Relaxed crystal structures

YAu3Te3 (R-3), relaxed in r2SCAN+rVV10:
{"group": "R-3", "cell": {"a": 7.758, "c": 21.46}, "sites": [["Au", "18f", -0.0441, 0.3654, 0.3777], ["Y", "6c", 0, 0, 0.16], ["Te", "18f", -0.0158, 0.2931, 0.5739]]}

YAg5Te4 (P2/c), relaxed in r2SCAN+rVV10:
{"group": "P2/c", "cell": {"a": 7.455, "b": 9.033, "c": 7.672, "beta": 90.68}, "sites": [["Y", "2e", 0, 0.1325, 0.25], ["Ag", "2e", 0, 0.6138, 0.25], ["Ag", "4g", 0.6074, 0.1229, 0.5559], ["Ag", "4g", 0.6, 0.629, 0.5894], ["Te", "4g", 0.2239, 0.129, 0.594], ["Te", "4g", 0.22, 0.6208, 0.5766]]}

YAg5Te4 (P-1), relaxed in r2SCAN+rVV10:
{"group": "P-1", "cell": {"a": 7.333, "b": 9.15, "c": 7.812, "alpha": 90.24, "beta": 91.26, "gamma": 90.72}, "sites": [["Y", "2i", 0.007, 0.1327, 0.2644], ["Ag", "2i", 0.3569, 0.6358, 0.2504], ["Ag", "2i", 0.621, 0.1229, 0.5187], ["Ag", "2i", 0.5963, 0.8638, 0.0377], ["Ag", "2i", 0.6129, 0.6416, 0.5864], ["Ag", "2i", 0.5939, 0.389, 0.1092], ["Te", "2i", 0.2285, 0.13, 0.6054], ["Te", "2i", 0.2147, 0.8836, 0.0824], ["Te", "2i", 0.2086, 0.613, 0.5859], ["Te", "2i", 0.2063, 0.378, 0.0747]]}

YAg5Te4 (P-1), relaxed in r2SCAN+rVV10:
{"group": "P-1", "cell": {"a": 8.7, "b": 9.044, "c": 7.85, "alpha": 90.21, "beta": 88.67, "gamma": 121.51}, "sites": [["Y", "2i", 0.0051, 0.1412, 0.2684], ["Ag", "2i", 0.3279, 0.793, 0.25], ["Ag", "2i", 0.3908, 0.0721, 0.4766], ["Ag", "2i", 0.4041, 0.3221, 0.9526], ["Ag", "2i", 0.3978, 0.5349, 0.3741], ["Ag", "2i", 0.4234, 0.8482, 0.8836], ["Te", "2i", 0.2217, 0.2415, 0.595], ["Te", "2i", 0.2025, 0.9798, 0.0734], ["Te", "2i", 0.2203, 0.7134, 0.5967], ["Te", "2i", 0.2109, 0.4821, 0.0676]]}

YAg5Te4 (C2/c), relaxed in r2SCAN+rVV10:
{"group": "C2/c", "cell": {"a": 14.992, "b": 8.847, "c": 7.749, "beta": 89.87}, "sites": [["Y", "4e", 0, 0.1359, 0.25], ["Ag", "4e", 0, 0.5924, 0.25], ["Ag", "8f", 0.1969, 0.8904, 0.4415], ["Ag", "8f", 0.2045, 0.3609, 0.3889], ["Te", "8f", 0.1067, 0.1388, 0.5938], ["Te", "8f", 0.1142, 0.622, 0.5712]]}

Y2HgTe4 (Fd-3m), relaxed in r2SCAN+rVV10:
{"group": "Fd-3m", "origin": 2, "cell": {"a": 12.544}, "sites": [["Hg", "8a", 0.125, 0.125, 0.125], ["Y", "16d", 0.5, 0.5, 0.5], ["Te", "32e", 0.2554, 0.2554, 0.2554]]}
